Relaxed surfaces of Cu2TeSeBi2O4Pb2 (Pmma)

Miller indices refer to the conventional cell with roughly a = 5.6 Å, b = 5.6 Å, c = 14.2 Å. A slab's termination, or an adsorbate's site, needn't be the most stable one. Unless it was free, the lattice is the bulk crystal's, which may come from another functional.

A (001) slab (4 Bi, 4 Cu, 8 O, 4 Pb, 2 Se and 2 Te atoms), relaxed in r2SCAN+rVV10:
24
Lattice="5.6013 0 0 0 5.6304 0 0 0 26.0823" pbc="T T F"
Pb 4.201 0 7.232
Pb 1.4 2.815 7.222
O 0.001 1.415 8.414
O 2.799 1.415 8.414
O 0.001 4.215 8.414
O 2.799 4.215 8.414
Bi 4.201 2.815 9.631
Bi 1.4 0 9.673
Te 4.201 0 11.438
Se 1.4 2.815 11.405
Cu 0 1.545 13.041
Cu 2.801 1.545 13.041
Cu 0 4.086 13.041
Cu 2.801 4.086 13.041
Te 1.4 0 14.644
Se 4.201 2.815 14.677
Bi 4.201 0 16.409
Bi 1.4 2.815 16.451
O 2.802 1.415 17.669
O 5.6 1.415 17.669
O 2.802 4.215 17.669
O 5.6 4.215 17.669
Pb 1.4 0 18.85
Pb 4.201 2.815 18.86
